Relaxed surfaces of LiY3Te4 (I4/mmm)

Miller indices refer to the conventional cell with roughly a = 6.1 Å, c = 12.1 Å. A slab's termination, or an adsorbate's site, needn't be the most stable one. Unless it was free, the lattice is the bulk crystal's, which may come from another functional.

A (001) slab (3 Li, 12 Te and 9 Y atoms), relaxed in PBEsol with the first 8 atoms held:
24
Lattice="6.0503 0 0 0 6.0503 0 0 0 30.5134" pbc="T T F"
Y 0 0 13.697
Te 3.025 0 13.697
Te 0 3.025 13.697
Li 3.025 3.025 13.697
Te 3.025 3.025 16.624
Y 3.025 0 16.72
Y 0 3.025 16.72
Te 0 0 16.817
Te 3.025 0 7.557
Te 0 3.025 7.557
Li 0 0 7.714
Y 3.025 3.025 7.926
Te 0 0 10.597
Y 3.025 0 10.614
Y 0 3.025 10.614
Te 3.025 3.025 10.903
Te 3.025 0 19.7
Te 0 3.025 19.7
Y 3.025 3.025 19.914
Li 0 0 20.11
Y 3.025 0 22.585
Y 0 3.025 22.585
Te 0 0 23.078
Te 3.025 3.025 23.08
